Relaxed point defects in BiIr5Al6Zn6O24 (P-3m1)

Each is one defect in a periodic cell, named by the atoms that it adds and removes. Nearby atoms may have rearranged, and its site needn't be the most stable one. Unless it was free, the lattice is the bulk crystal's, which may come from another functional.

O in place of one Zn atom (Al18Bi3Ir15O73Zn17, charge -4), loosely relaxed in r2SCAN:
126
Lattice="8.7911 5.0756 0 0 10.1511 0 0 0 15.205" pbc="T T T"
Bi 8.534 5.792 0.05
O 7.159 7.521 0.032
Bi 6.339 9.571 0.048
Bi 2.802 5.006 0.063
Zn 2.903 8.525 0.745
Zn 5.897 13.492 0.745
O 0.018 6.83 1.429
O 2.987 11.842 1.43
O 5.911 11.693 1.55
O 4.331 4.275 1.627
O 7.387 4.377 1.585
O 2.928 6.701 1.623
O 4.542 9.301 1.589
O 1.354 9.439 1.551
O 1.557 4.291 1.781
O 5.772 6.73 1.9
O 0.003 1.655 2.002
O 7.286 9.34 2
Al 0 8.515 2.473
Al 4.435 10.984 2.473
Al 2.985 3.374 2.603
Al 1.476 5.987 2.602
Al 1.487 10.96 2.628
Al 7.296 11.05 2.624
Al 4.391 5.93 2.698
Al 7.249 5.926 2.768
Al 5.814 8.41 2.772
Zn 0.018 3.405 3.029
O 1.732 2.433 3.607
O 0.033 5.373 3.606
O 1.313 7.595 3.585
O 2.959 10.318 3.582
O 4.296 12.583 3.587
O 7.476 12.646 3.58
O 2.977 5.115 3.656
O 5.764 10.208 3.678
O 8.783 15.129 3.678
O 5.83 5.159 3.801
O 7.154 7.525 3.818
O 4.444 7.562 3.804
Zn 2.867 8.519 4.401
Zn 5.874 13.469 4.402
Ir 0.008 6.839 4.987
Ir 2.989 11.828 4.989
Ir 5.811 6.748 5.11
Zn 0.001 0.036 5.597
Zn 2.899 5.067 5.593
Zn 5.89 10.146 5.599
O 2.963 3.24 6.338
O 1.346 6.032 6.335
O 1.617 11.063 6.34
O 7.456 11.104 6.341
O 4.451 5.959 6.449
O 7.205 5.97 6.407
O 5.838 8.343 6.409
O 0.008 8.368 6.387
O 2.92 8.479 6.413
O 4.314 11.06 6.386
O 5.868 13.526 6.414
O 0.004 3.392 6.534
Ir 1.493 2.542 7.592
Ir 0.013 5.105 7.593
Ir 1.469 7.635 7.625
Ir 7.324 7.617 7.63
Ir 2.945 10.157 7.625
Ir 4.412 12.691 7.626
Ir 7.333 12.706 7.626
Ir 5.85 5.061 7.656
Ir 4.374 7.62 7.655
O 0.026 1.811 8.85
O 1.408 4.202 8.821
O 4.508 4.148 8.923
O 5.806 6.741 8.853
O 0.008 6.839 8.854
O 2.911 6.91 8.919
O 1.589 9.253 8.881
O 4.275 9.25 8.913
O 7.44 9.274 8.852
O 2.994 11.821 8.854
O 5.873 11.98 8.88
O 7.214 14.312 8.914
Zn 0.019 10.154 9.635
Zn 5.87 10.171 9.635
Zn 2.944 5.089 9.67
Ir 0.045 3.412 10.134
Ir 2.912 8.474 10.263
Ir 5.864 13.515 10.264
Zn 5.821 6.746 10.868
Zn 0.013 6.862 10.859
Zn 3.018 11.809 10.858
O 1.418 2.616 11.435
O 0.044 4.998 11.436
O 7.461 7.688 11.39
O 5.82 4.883 11.614
O 2.927 5.075 11.626
O 4.206 7.675 11.612
O 2.955 9.99 11.649
O 0.108 10.122 11.557
O 5.89 10.257 11.557
O 1.605 7.734 11.662
O 4.57 12.75 11.663
O 7.197 12.791 11.651
Al 0.055 1.73 12.451
Al 1.456 4.224 12.547
Al 7.387 9.332 12.453
Al 4.399 9.368 12.646
Al 7.382 14.352 12.65
Al 4.397 4.198 12.674
Al 2.902 6.785 12.673
Al 1.463 9.341 12.753
Al 5.89 11.823 12.753
O 0.03 3.4 13.344
O 7.422 5.876 13.28
O 5.868 8.562 13.278
O 1.418 0.884 13.564
O 2.93 3.44 13.583
O 1.512 5.895 13.583
O 4.271 5.851 13.623
O 7.333 10.933 13.567
O 0.001 8.653 13.696
O 4.563 10.901 13.694
O 5.869 3.392 13.778
O 2.94 8.465 13.777
Zn 5.87 6.771 14.078
Zn 3.016 11.78 14.512
Zn 8.777 11.949 14.515

O in place of one Al atom (Al17Bi3Ir15O73Zn18, charge -5), loosely relaxed in r2SCAN:
126
Lattice="8.7911 5.0756 0 0 10.1511 0 0 0 15.205" pbc="T T T"
Bi 0.335 0.378 0.047
O 1.631 2.414 0.021
Bi 2.781 4.607 0.048
Zn 6.042 3.513 0.638
Zn 2.907 8.245 0.636
Bi 4.443 10.973 0.825
Zn 0.132 3.306 0.972
O 4.566 8.966 1.391
O 6.24 11.865 1.391
O 2.991 6.515 1.503
O 5.961 6.633 1.455
O 0.168 6.752 1.453
O 7.346 9.295 1.508
O 7.574 14.455 1.514
O 4.394 4.169 1.643
O 1.522 9.345 1.643
O 0.056 1.556 1.916
O 1.612 4.248 1.908
O 2.949 11.839 2.094
Al 4.477 5.878 2.507
Al 0.08 8.415 2.507
Al 5.977 8.46 2.453
Al 7.383 10.898 2.453
Al 7.369 5.843 2.609
Al 1.553 5.925 2.604
Al 2.999 3.347 2.861
Al 1.537 10.962 2.861
O 4.615 7.49 3.545
O 6.09 10.02 3.525
O 7.544 12.561 3.546
O 3.028 5.19 3.646
O 5.92 5.202 3.597
O 0.052 5.257 3.607
O 1.387 7.499 3.594
O 7.195 7.479 3.61
O 8.745 15.085 3.651
O 1.566 2.484 3.911
O 2.625 10.162 4.05
O 4.232 2.808 4.056
Zn 3.04 8.365 4.337
Zn 8.721 8.5 4.341
Zn 5.999 13.488 4.336
Ir 5.887 6.742 4.964
Ir 0.039 6.756 4.964
Ir 2.966 11.823 5.142
Zn 5.87 10.146 5.41
Zn 3.015 5.04 5.568
Zn 0.071 10.096 5.571
O 1.392 5.968 6.335
O 7.247 5.962 6.335
O 5.885 8.316 6.31
O 7.464 11.047 6.309
O 0.014 3.375 6.417
O 4.558 5.979 6.363
O 0.031 8.289 6.364
O 2.986 8.407 6.437
O 4.373 11.011 6.416
O 5.934 13.512 6.438
O 2.993 3.285 6.453
O 1.582 10.991 6.453
Ir 1.495 2.52 7.632
Ir 0.019 5.067 7.586
Ir 5.905 5.052 7.612
Ir 1.508 7.583 7.611
Ir 4.446 7.593 7.615
Ir 7.342 7.602 7.585
Ir 2.985 10.108 7.645
Ir 4.461 12.665 7.647
Ir 7.368 12.653 7.615
O 0.043 6.75 8.841
O 5.897 6.74 8.841
O 7.422 9.25 8.822
O 2.974 11.818 8.834
O 0.003 1.798 8.859
O 1.375 4.173 8.859
O 4.558 4.152 8.894
O 2.98 6.875 8.863
O 1.615 9.201 8.893
O 4.336 9.198 8.926
O 5.924 11.946 8.926
O 7.255 14.282 8.862
Zn 2.96 5.069 9.624
Zn 0.019 10.127 9.62
Zn 5.896 10.13 9.715
Ir 8.763 8.475 10.173
Ir 2.966 8.412 10.253
Ir 5.916 13.526 10.253
Zn 5.824 6.772 10.866
Zn 2.99 11.804 10.868
Zn 8.766 11.87 10.866
O 1.338 2.609 11.448
O 2.942 5.202 11.547
O 7.413 7.686 11.495
O 8.773 10.038 11.496
O 8.683 15.149 11.542
O 5.874 4.925 11.616
O 1.602 7.672 11.614
O 2.973 9.929 11.592
O 5.887 10.134 11.646
O 4.606 12.76 11.592
O 4.25 7.677 11.664
O 7.195 12.779 11.663
Al 1.396 4.268 12.515
Al 8.721 6.804 12.513
Al 4.428 4.305 12.59
Al 1.412 9.233 12.589
Al 7.335 4.239 12.729
Al 2.925 6.752 12.729
Al 4.451 9.276 12.737
Al 5.912 11.806 12.737
Al 7.28 9.33 12.788
O 1.339 10.897 13.244
O 2.949 3.537 13.251
O 8.769 8.471 13.443
O 4.464 10.956 13.537
O 1.524 5.841 13.629
O 7.422 5.911 13.623
O 5.848 8.544 13.647
O 7.244 10.962 13.647
O 4.285 5.848 13.687
O 0.006 8.586 13.679
Zn 2.821 1.75 13.848
O 5.854 3.425 13.753
O 2.89 8.44 13.752
Zn 5.847 6.846 14.555
Zn 8.712 11.818 14.553

O in place of one Ir atom (Al18Bi3Ir14O73Zn18, charge -1, atomic moments summing to 1.9 μB), loosely relaxed in r2SCAN:
126
Lattice="8.7911 5.0756 0 0 10.1511 0 0 0 15.205" pbc="T T T"
Bi 0.005 10.142 0.01
Zn 0.022 3.358 0.71
Zn 2.952 8.439 0.693
Zn 5.879 13.508 0.692
O 0.014 6.73 1.435
O 5.882 6.738 1.441
O 2.952 11.825 1.449
O 0.017 1.6 1.625
O 1.552 4.233 1.61
O 4.359 4.238 1.613
O 2.95 6.664 1.592
O 1.421 9.318 1.61
O 4.483 9.326 1.594
O 7.293 9.303 1.629
O 5.883 11.746 1.605
O 7.4 14.385 1.619
Al 2.956 3.341 2.59
Al 1.481 5.89 2.57
Al 4.422 5.898 2.574
Al 7.337 5.895 2.595
Al 0.018 8.425 2.579
Al 5.881 8.43 2.582
Al 1.49 10.974 2.594
Al 4.411 10.976 2.584
Al 7.352 10.962 2.585
O 1.627 2.424 3.599
O 2.955 5.045 3.568
O 0.03 5.195 3.586
O 5.873 5.222 3.607
O 1.337 7.494 3.563
O 4.552 7.512 3.557
O 7.195 7.499 3.599
O 0.009 10.119 3.572
O 5.884 10.123 3.57
O 2.951 10.293 3.596
O 4.285 12.57 3.6
O 7.492 12.567 3.589
Zn 2.948 8.426 4.347
Zn 0.019 3.34 4.361
Zn 5.879 13.502 4.356
Ir 0.031 6.725 4.959
Ir 5.844 6.77 4.982
Ir 2.95 11.803 5.012
Zn 2.963 5.046 5.564
Zn 8.79 5.13 5.584
Zn 5.847 10.189 5.582
O 1.492 1.068 6.209
O 8.773 13.391 6.228
O 2.938 3.221 6.346
O 1.405 5.963 6.321
O 4.481 6.037 6.331
O 5.838 8.345 6.304
O 2.947 8.432 6.276
O 7.49 11.058 6.332
O 4.358 11.168 6.27
O 7.158 6.002 6.353
O 8.777 8.465 6.401
O 5.871 13.531 6.378
Ir 1.5 7.732 7.442
Ir 1.475 2.482 7.608
Ir 0.056 5.093 7.603
Ir 5.798 5.085 7.595
Ir 7.286 7.645 7.6
Ir 4.349 7.729 7.57
Ir 4.392 12.625 7.614
Ir 7.354 12.697 7.574
O 1.216 9.478 8.111
O 2.944 1.866 8.809
O 7.156 4.168 8.848
O 0.074 6.824 8.788
O 5.805 6.781 8.813
O 4.493 4.147 8.884
O 1.369 4.157 8.882
O 8.74 6.937 8.855
O 2.885 7.007 8.866
O 4.316 9.235 8.93
O 7.478 9.276 8.856
O 5.9 11.977 8.854
O 1.658 9.722 9.484
Zn 2.932 5.125 9.607
Zn 5.845 10.124 9.616
Zn 8.561 5.186 9.722
Ir 0.006 3.394 10.212
Ir 2.969 8.54 10.248
Ir 5.857 13.521 10.213
Zn 0.031 6.79 10.831
Zn 5.87 6.764 10.842
Zn 2.92 11.834 10.771
O 1.316 2.609 11.603
O 0.025 4.919 11.601
O 5.867 4.898 11.604
O 2.939 5.077 11.612
O 1.627 7.725 11.62
O 4.275 7.66 11.592
O 7.478 7.695 11.605
O 5.884 10.147 11.634
O 4.552 12.75 11.612
O 7.199 12.773 11.599
O 8.757 5.09 11.688
O 2.984 10.011 11.673
Al -0.001 1.705 12.642
Al 1.476 4.217 12.602
Al 4.405 4.213 12.6
Al 2.944 6.769 12.616
Al 1.488 9.306 12.643
Al 4.424 9.284 12.633
Al 7.349 9.306 12.606
Al 5.878 11.839 12.614
Al 7.32 14.371 12.644
O 2.942 3.435 13.564
O 1.55 5.874 13.589
O 4.341 5.87 13.588
O 7.382 5.888 13.619
O 0.015 8.52 13.606
O 5.877 8.512 13.583
O 1.413 10.96 13.609
O 4.499 10.95 13.625
O 7.291 10.962 13.576
O 0.01 3.38 13.752
O 2.959 8.441 13.764
O 5.88 13.528 13.754
Zn 0.025 6.752 14.507
Zn 5.856 6.753 14.525
Zn 2.958 11.828 14.499
Bi 2.95 5.038 15.196
Bi 5.911 10.13 15.202

O in place of one Ir atom (Al18Bi3Ir14O73Zn18, charge -3), loosely relaxed in r2SCAN:
126
Lattice="8.7911 5.0756 0 0 10.1511 0 0 0 15.205" pbc="T T T"
Zn 3.234 8.423 0.573
Zn 6.04 13.343 0.563
Zn 0.154 3.312 0.734
O 0.151 6.742 1.507
O 2.993 11.833 1.478
O 0.104 1.513 1.596
O 4.489 4.188 1.595
O 1.686 4.263 1.59
O 3.081 6.681 1.609
O 4.687 9.347 1.585
O 5.985 11.608 1.573
O 7.495 14.338 1.603
O 5.986 6.721 1.665
O 1.606 9.269 1.677
O 7.447 9.259 1.747
Al 3.063 3.342 2.53
Al 1.604 5.914 2.533
Al 4.534 10.941 2.522
Al 4.557 5.886 2.56
Al 7.405 5.864 2.557
Al 0.138 8.401 2.562
Al 5.992 8.387 2.601
Al 1.589 10.946 2.55
Al 7.446 10.941 2.579
O 1.703 2.438 3.567
O 3.072 5.038 3.556
O 0.158 5.237 3.619
O 1.445 7.486 3.621
O 4.619 7.521 3.645
O 0.109 10.086 3.572
O 5.985 10.111 3.63
O 3.06 10.307 3.6
O 4.356 12.542 3.584
O 7.563 12.561 3.586
O 5.979 5.155 3.659
O 7.318 7.458 3.681
Zn 0.102 3.372 4.278
Zn 3.018 8.455 4.308
Zn 5.947 13.461 4.324
Ir 5.931 6.716 4.989
Ir 0.093 6.767 4.971
Ir 2.992 11.837 4.961
Zn 3.013 5.057 5.502
Zn 0.033 10.12 5.518
Zn 5.9 10.148 5.571
O 1.558 0.965 6.261
O 2.937 3.255 6.308
O 0.054 3.426 6.347
O 7.254 5.893 6.34
O 1.486 6.033 6.296
O 4.548 5.97 6.317
O 0.014 8.317 6.339
O 5.846 8.302 6.293
O 7.492 11.105 6.287
O 2.894 8.479 6.371
O 4.284 11.039 6.365
O 5.857 13.464 6.369
Ir 0.096 5.124 7.543
Ir 7.354 7.591 7.538
Ir 4.37 2.538 7.606
Ir 1.474 2.551 7.612
Ir 5.869 5.036 7.586
Ir 1.468 7.616 7.617
Ir 4.379 7.613 7.57
Ir 2.851 10.166 7.575
Ir 7.335 12.686 7.602
O 7.352 9.374 8.236
O 1.445 4.224 8.651
O 5.871 6.727 8.668
O 8.787 6.831 8.653
O 2.898 1.695 8.815
O 4.158 9.255 8.771
O 8.79 11.842 8.821
O 4.488 4.178 8.851
O 2.931 6.938 8.889
O 1.513 9.247 8.856
O 5.842 11.997 8.859
O 7.181 14.291 8.897
Zn 5.818 10.147 9.246
Zn 2.865 5.08 9.639
Zn 8.733 5.164 9.654
Ir 5.804 3.381 10.237
Ir 2.901 8.521 10.226
O 6.363 8.737 10.272
Zn 5.804 6.941 10.797
Zn 8.694 11.858 10.941
Zn 2.729 1.797 10.99
O 5.812 4.995 11.509
O 1.532 7.732 11.523
O 4.457 2.616 11.613
O 1.154 2.67 11.63
O 2.808 5.102 11.561
O 8.707 5.123 11.596
O 2.882 10.051 11.628
O 4.139 7.802 11.689
Al 7.158 9.23 11.69
O 8.664 10.1 11.735
O 7.06 12.767 11.662
O 7.185 7.574 12.269
O 5.846 10.207 12.348
Al 4.293 4.291 12.512
Al 1.357 9.346 12.55
Al 1.299 4.209 12.642
Al 7.24 4.259 12.631
Al 2.807 6.827 12.604
Al 0.001 1.805 12.757
Al 4.187 9.375 12.904
Al 5.734 11.985 12.919
O 4.239 5.925 13.409
O 8.73 13.622 13.464
O 1.374 0.828 13.576
O 2.89 3.505 13.551
O 5.652 3.621 13.654
O 1.531 5.886 13.653
O 2.592 8.508 13.7
O 7.445 5.716 13.798
Zn 5.94 6.863 13.792
O 0.238 3.293 13.992
O 4.381 11.01 13.977
O 4.927 8.361 14.266
O 6.981 11.842 14.284
Zn 0.064 6.817 14.484
Zn 2.822 1.793 14.57
Bi 6.216 9.941 15.102
Bi 3.122 5.068 15.155
Bi 0.17 9.984 15.203

O in place of one Ir atom (Al18Bi3Ir14O73Zn18, charge -5), loosely relaxed in r2SCAN:
126
Lattice="8.7911 5.0756 0 0 10.1511 0 0 0 15.205" pbc="T T T"
Bi 5.602 10.445 0.038
Zn 5.949 3.574 0.62
Zn 2.917 8.531 0.697
Zn 8.779 8.616 0.786
O 0.035 6.815 1.47
O 7.151 9.505 1.527
O 4.393 4.365 1.625
O 7.496 4.391 1.593
O 2.956 6.76 1.578
O 5.891 6.861 1.649
O 1.416 9.445 1.611
O 0.017 1.784 1.748
O 2.975 1.784 1.693
O 1.58 4.345 1.691
O 4.423 9.418 1.675
O 5.898 11.967 1.723
Al 1.514 0.965 2.633
Al 2.992 3.454 2.622
Al 1.495 6 2.579
Al 4.465 6.024 2.579
Al 7.343 6.044 2.618
Al 5.851 8.529 2.568
Al 0.042 8.568 2.563
Al 7.337 11.108 2.559
Al 4.392 11.128 2.673
O 0.042 0.084 3.621
O 2.985 5.189 3.587
O 0.003 5.302 3.564
O 5.915 5.294 3.643
O 1.342 7.599 3.584
O 4.516 7.638 3.639
O 5.866 10.253 3.592
O 7.539 12.698 3.607
O 1.656 2.576 3.697
O 4.326 2.602 3.686
O 7.193 7.678 3.654
O 2.939 10.368 3.681
Zn 0.027 3.465 4.364
Zn 5.948 3.463 4.38
Zn 2.917 8.521 4.378
Ir 3.003 1.773 5.015
Ir 0.035 6.797 4.98
Ir 5.859 6.85 4.989
Zn 0.03 0.027 5.645
Zn 2.973 5.142 5.562
Zn 5.886 10.189 5.569
O 0.045 3.381 6.341
O 3.096 3.365 6.328
O 1.383 5.992 6.314
O 4.547 6.023 6.325
O 7.177 5.952 6.252
O 5.802 8.413 6.336
O 1.675 11.025 6.251
O 7.48 11.049 6.293
O 0.012 8.318 6.358
O 2.876 8.462 6.372
O 4.309 11.074 6.354
O 5.934 13.498 6.384
Ir 1.535 2.525 7.518
Ir 0.031 5.042 7.627
Ir 5.882 5.061 7.587
Ir 1.468 7.585 7.625
Ir 4.387 7.631 7.596
Ir 7.351 7.574 7.561
Ir 2.945 10.136 7.598
Ir 7.356 12.632 7.62
Ir 4.457 12.689 7.621
O 0.095 1.413 8.179
O 1.428 4.123 8.746
O 5.825 6.773 8.699
O 7.424 9.208 8.742
O 2.974 11.835 8.759
O 7.194 14.236 8.844
O 4.569 4.153 8.899
O 0.022 6.718 8.853
O 2.951 6.865 8.861
O 1.599 9.212 8.895
O 4.28 9.233 8.899
O 5.89 11.925 8.903
Zn 2.878 5.003 9.578
Zn 8.698 5.142 9.554
Zn 5.991 10.034 9.651
Ir 2.943 8.416 10.215
Ir 5.891 13.494 10.237
O 7.861 6.67 10.397
Zn 2.883 1.697 10.701
Zn 6.049 6.764 10.841
Zn 8.773 11.656 10.876
O 2.88 9.955 11.544
O 4.496 12.734 11.537
O 2.935 5.096 11.552
O 1.608 7.611 11.578
O 4.333 7.665 11.6
O 5.862 10.067 11.634
O 7.163 12.637 11.643
O 1.438 2.604 11.656
O 5.876 4.83 11.682
O 8.724 9.939 11.727
O 8.692 14.861 11.692
Al 8.777 6.622 11.872
Al 4.386 4.217 12.564
Al 1.398 4.256 12.575
Al 2.954 6.746 12.567
O 7.432 7.502 12.646
Al 1.385 9.157 12.622
Al 4.371 9.282 12.594
Al 5.812 11.753 12.558
Al 7.27 14.169 12.771
Al 7.477 9.291 12.892
O 1.205 0.725 13.316
O 4.344 10.94 13.406
Zn 2.727 1.742 13.469
O 2.943 3.576 13.527
O 4.307 5.876 13.54
O 1.612 5.982 13.588
O 2.898 8.484 13.696
O 7.174 10.963 13.706
O 5.718 13.292 13.715
O 0.015 8.49 13.821
O 5.678 8.726 13.847
Zn 5.998 6.837 13.89
O 0.187 3.858 14.092
O 6.961 5.231 14.142
Zn 0.018 6.669 14.55
Bi 0.038 0.275 15.16
Bi 2.928 5.081 15.19

O in place of one Ir atom (Al18Bi3Ir14O73Zn18, charge -2, atomic moments summing to 0.9 μB), loosely relaxed in r2SCAN:
126
Lattice="8.7911 5.0756 0 0 10.1511 0 0 0 15.205" pbc="T T T"
Bi 0.006 10.128 0.01
Bi 5.918 10.122 0
Zn 0.024 3.351 0.709
Zn 2.952 8.434 0.694
Zn 5.88 13.505 0.692
O 0.018 6.727 1.434
O 5.882 6.739 1.44
O 2.955 11.823 1.442
O 0.018 1.589 1.614
O 1.553 4.232 1.607
O 4.358 4.241 1.602
O 2.951 6.659 1.587
O 1.423 9.317 1.61
O 4.485 9.326 1.588
O 7.297 9.303 1.626
O 5.889 11.739 1.593
O 7.402 14.386 1.617
Al 2.959 3.342 2.587
Al 1.483 5.888 2.573
Al 4.423 5.899 2.572
Al 7.345 5.893 2.602
Al 0.02 8.429 2.588
Al 5.886 8.431 2.581
Al 1.487 10.971 2.599
Al 4.415 10.974 2.579
Al 7.358 10.96 2.587
O 4.555 7.515 3.548
O 1.623 2.432 3.578
O 2.958 5.048 3.562
O 0.035 5.19 3.582
O 5.874 5.223 3.597
O 1.34 7.494 3.561
O 7.207 7.504 3.588
O 0.012 10.119 3.579
O 5.885 10.124 3.563
O 2.954 10.3 3.589
O 4.304 12.575 3.574
O 7.488 12.569 3.576
Zn 0.027 3.338 4.384
Zn 2.951 8.43 4.356
Zn 5.884 13.507 4.353
Ir 0.024 6.731 4.953
Ir 5.856 6.778 4.968
Ir 2.954 11.835 4.987
Zn 0.009 0.042 5.634
Zn 2.953 5.091 5.569
Zn 5.843 10.188 5.583
O 1.474 1.125 6.172
O 8.745 13.39 6.235
O 2.942 3.248 6.321
O 1.382 5.973 6.327
O 4.49 6.054 6.321
O 2.958 8.42 6.269
O 5.855 8.352 6.297
O 7.484 11.061 6.329
O 4.354 11.181 6.261
O 5.872 3.399 6.359
O 7.158 6.011 6.352
O 8.771 8.483 6.397
Ir 1.474 7.77 7.463
Ir 1.48 2.514 7.595
Ir 0.048 5.1 7.615
Ir 5.794 5.094 7.595
Ir 7.293 7.645 7.601
Ir 4.354 7.744 7.565
Ir 4.39 12.656 7.595
Ir 7.335 12.696 7.575
O 1.316 9.589 8.033
O 2.946 1.878 8.781
O 0.04 6.824 8.8
O 5.819 6.784 8.824
O 1.364 4.167 8.897
O 4.489 4.158 8.889
O 7.137 4.162 8.852
O 8.755 6.948 8.854
O 2.886 7.028 8.858
O 4.321 9.243 8.942
O 7.479 9.269 8.87
O 5.877 11.977 8.859
Zn 8.605 5.139 9.648
Zn 2.929 5.168 9.587
O 1.671 9.767 9.581
Zn 5.846 10.123 9.621
Ir 0.005 3.389 10.229
Ir 5.844 13.515 10.228
Ir 2.97 8.526 10.269
Zn 2.881 11.758 10.72
Zn 0.029 6.793 10.812
Zn 5.873 6.757 10.83
O 1.322 2.591 11.613
O 0.024 4.919 11.616
O 5.858 4.893 11.618
O 2.935 5.069 11.613
O 4.292 7.63 11.627
O 1.613 7.709 11.644
O 7.477 7.687 11.617
O 5.886 10.136 11.647
O 4.533 12.727 11.616
O 7.189 12.76 11.606
O 8.742 5.082 11.697
O 2.998 9.991 11.715
Al 1.478 4.206 12.597
Al 4.396 4.197 12.594
Al 2.943 6.757 12.612
Al 8.786 6.761 12.635
Al 1.472 9.299 12.63
Al 4.431 9.26 12.639
Al 7.351 9.299 12.609
Al 5.869 11.827 12.613
Al 7.316 14.365 12.637
O 2.938 3.432 13.576
O 4.337 5.848 13.602
O 1.551 5.858 13.597
O 7.38 5.876 13.639
O 0.004 8.512 13.616
O 5.884 8.505 13.601
O 1.407 10.948 13.62
O 4.504 10.938 13.644
O 7.288 10.952 13.588
O 0.011 3.371 13.759
O 2.959 8.422 13.783
O 5.873 13.514 13.757
Zn 0.026 6.743 14.5
Zn 5.852 6.743 14.523
Zn 2.955 11.818 14.49
Bi 2.945 5.034 15.193

O in place of one Ir atom (Al18Bi3Ir14O73Zn18, charge -4, atomic moments summing to 0.9 μB), loosely relaxed in r2SCAN:
126
Lattice="8.7911 5.0756 0 0 10.1511 0 0 0 15.205" pbc="T T T"
Zn 3.223 8.423 0.575
Zn 6.044 13.332 0.57
Zn 0.156 3.309 0.739
O 0.153 6.741 1.507
O 2.99 11.83 1.473
O 0.101 1.508 1.596
O 4.49 4.185 1.588
O 1.691 4.264 1.583
O 3.081 6.681 1.61
O 4.685 9.343 1.578
O 5.985 11.599 1.574
O 7.491 14.331 1.612
O 5.985 6.715 1.668
O 1.6 9.269 1.673
O 7.445 9.255 1.741
Al 3.064 3.339 2.53
Al 1.606 5.911 2.538
Al 4.535 10.934 2.526
Al 4.558 5.886 2.568
Al 7.404 5.86 2.568
Al 0.137 8.397 2.572
Al 5.992 8.382 2.603
Al 1.588 10.943 2.554
Al 7.448 10.934 2.583
O 3.076 5.035 3.55
O 1.7 2.438 3.555
O 0.162 5.229 3.612
O 1.454 7.485 3.619
O 4.617 7.522 3.642
O 0.108 10.083 3.576
O 5.983 10.104 3.623
O 3.06 10.301 3.592
O 4.361 12.541 3.573
O 7.562 12.552 3.585
O 5.979 5.149 3.66
O 7.321 7.456 3.674
Zn 0.104 3.364 4.3
Zn 3.022 8.455 4.334
Zn 5.95 13.455 4.335
Ir 5.935 6.715 4.992
Ir 0.101 6.761 4.972
Ir 2.991 11.839 4.954
Zn 3.016 5.06 5.511
Zn 0.034 10.122 5.542
Zn 5.897 10.151 5.573
O 1.563 0.959 6.251
O 2.95 3.259 6.298
O 0.046 3.423 6.32
O 7.25 5.883 6.342
O 4.556 5.973 6.318
O 1.515 6.052 6.293
O 0.017 8.309 6.332
O 5.834 8.312 6.279
O 7.477 11.112 6.27
O 2.909 8.498 6.365
O 4.286 11.049 6.351
O 5.859 13.46 6.358
Ir 0.087 5.126 7.52
Ir 7.342 7.607 7.537
Ir 4.377 2.542 7.606
Ir 1.468 2.559 7.603
Ir 5.866 5.029 7.59
Ir 1.482 7.636 7.615
Ir 4.382 7.618 7.572
Ir 2.858 10.18 7.58
Ir 7.333 12.685 7.597
O 7.351 9.394 8.285
O 1.426 4.236 8.667
O 5.869 6.72 8.671
O 8.775 6.854 8.685
O 2.897 1.712 8.823
O 0.01 6.773 8.809
O 4.156 9.259 8.774
O 4.487 4.173 8.865
O 2.937 6.951 8.898
O 1.524 9.267 8.866
O 5.845 12.001 8.864
O 7.185 14.285 8.904
Zn 5.823 10.146 9.231
Zn 2.849 5.079 9.62
Zn 8.737 5.193 9.642
Ir 5.808 3.378 10.239
Ir 2.903 8.528 10.23
O 6.28 8.746 10.316
Zn 5.798 6.932 10.776
Zn 2.731 1.798 10.941
Zn 8.701 11.846 10.89
O 5.814 4.996 11.513
O 1.527 7.73 11.527
O 4.457 2.61 11.619
O 1.17 2.661 11.644
O 2.806 5.099 11.561
O 8.711 5.122 11.601
O 2.884 10.058 11.642
O 4.131 7.797 11.703
Al 7.153 9.229 11.683
O 8.662 10.096 11.729
O 7.07 12.759 11.665
O 7.203 7.572 12.259
O 5.862 10.208 12.387
Al 4.292 4.286 12.507
Al 1.299 4.205 12.636
Al 7.244 4.256 12.624
Al 2.801 6.82 12.596
Al 1.358 9.343 12.55
Al 0.008 1.796 12.754
Al 4.187 9.372 12.905
Al 5.738 11.988 12.923
O 4.238 5.922 13.404
O 8.731 13.619 13.466
O 1.371 0.821 13.59
O 2.893 3.507 13.558
O 5.651 3.621 13.652
O 1.528 5.881 13.651
Zn 5.938 6.87 13.746
O 2.588 8.504 13.711
O 7.44 5.714 13.793
O 0.241 3.29 13.997
O 4.378 11.011 13.987
O 4.929 8.356 14.264
O 6.978 11.854 14.302
Zn 0.063 6.814 14.476
Zn 2.818 1.793 14.569
Bi 6.215 9.937 15.095
Bi 3.13 5.073 15.153
Bi 0.155 9.98 15.203
